Relaxed point defects in BaTaAlO5 (Cmce)

Each is one defect in a periodic cell, named by the atoms that it adds and removes. Nearby atoms may have rearranged, and its site needn't be the most stable one. Unless it was free, the lattice is the bulk crystal's, which may come from another functional.

One interstitial H atom (Al4Ba4HO20Ta4, net moment 1 μB), relaxed in r2SCAN with the lattice free:
33
Lattice="5.8011 -0.0017 0.0091 -2.899 -5.0563 0.0122 -11.6223 -10.0628 -14.5372" pbc="T T T"
Ba -11.633 -13.45 -13.416
O -10.178 -10.935 -13.23
O -7.325 -10.895 -13.203
O -8.724 -13.435 -13.142
Al -5.847 -10.09 -12.722
Ta -8.745 -11.771 -12.011
O -10.201 -12.551 -10.912
O -7.255 -12.464 -10.913
O -8.831 -10.15 -10.91
O -5.675 -10.087 -10.907
H -4.697 -9.901 -10.851
Ta -2.915 -6.864 -9.754
Al -8.708 -10.164 -9.154
O -4.396 -10.975 -8.604
O -7.215 -10.94 -8.628
O -2.929 -8.462 -8.632
Ba -5.832 -8.466 -8.274
Ba -2.916 -6.661 -5.979
O -5.816 -6.701 -5.874
O -4.347 -4.139 -5.935
O -1.492 -4.143 -5.928
Al -0.019 -4.999 -5.378
Ta -2.92 -3.327 -4.688
O -2.923 -4.913 -3.652
O -0.02 -4.901 -3.625
O -1.472 -2.536 -3.627
O 1.43 -2.536 -3.623
Ta -0.023 -3.352 -2.544
Al -2.924 -5.013 -1.898
O -0.028 -1.648 -1.4
O -1.455 -4.155 -1.338
O 1.409 -4.152 -1.331
Ba 2.875 -1.621 -1.198
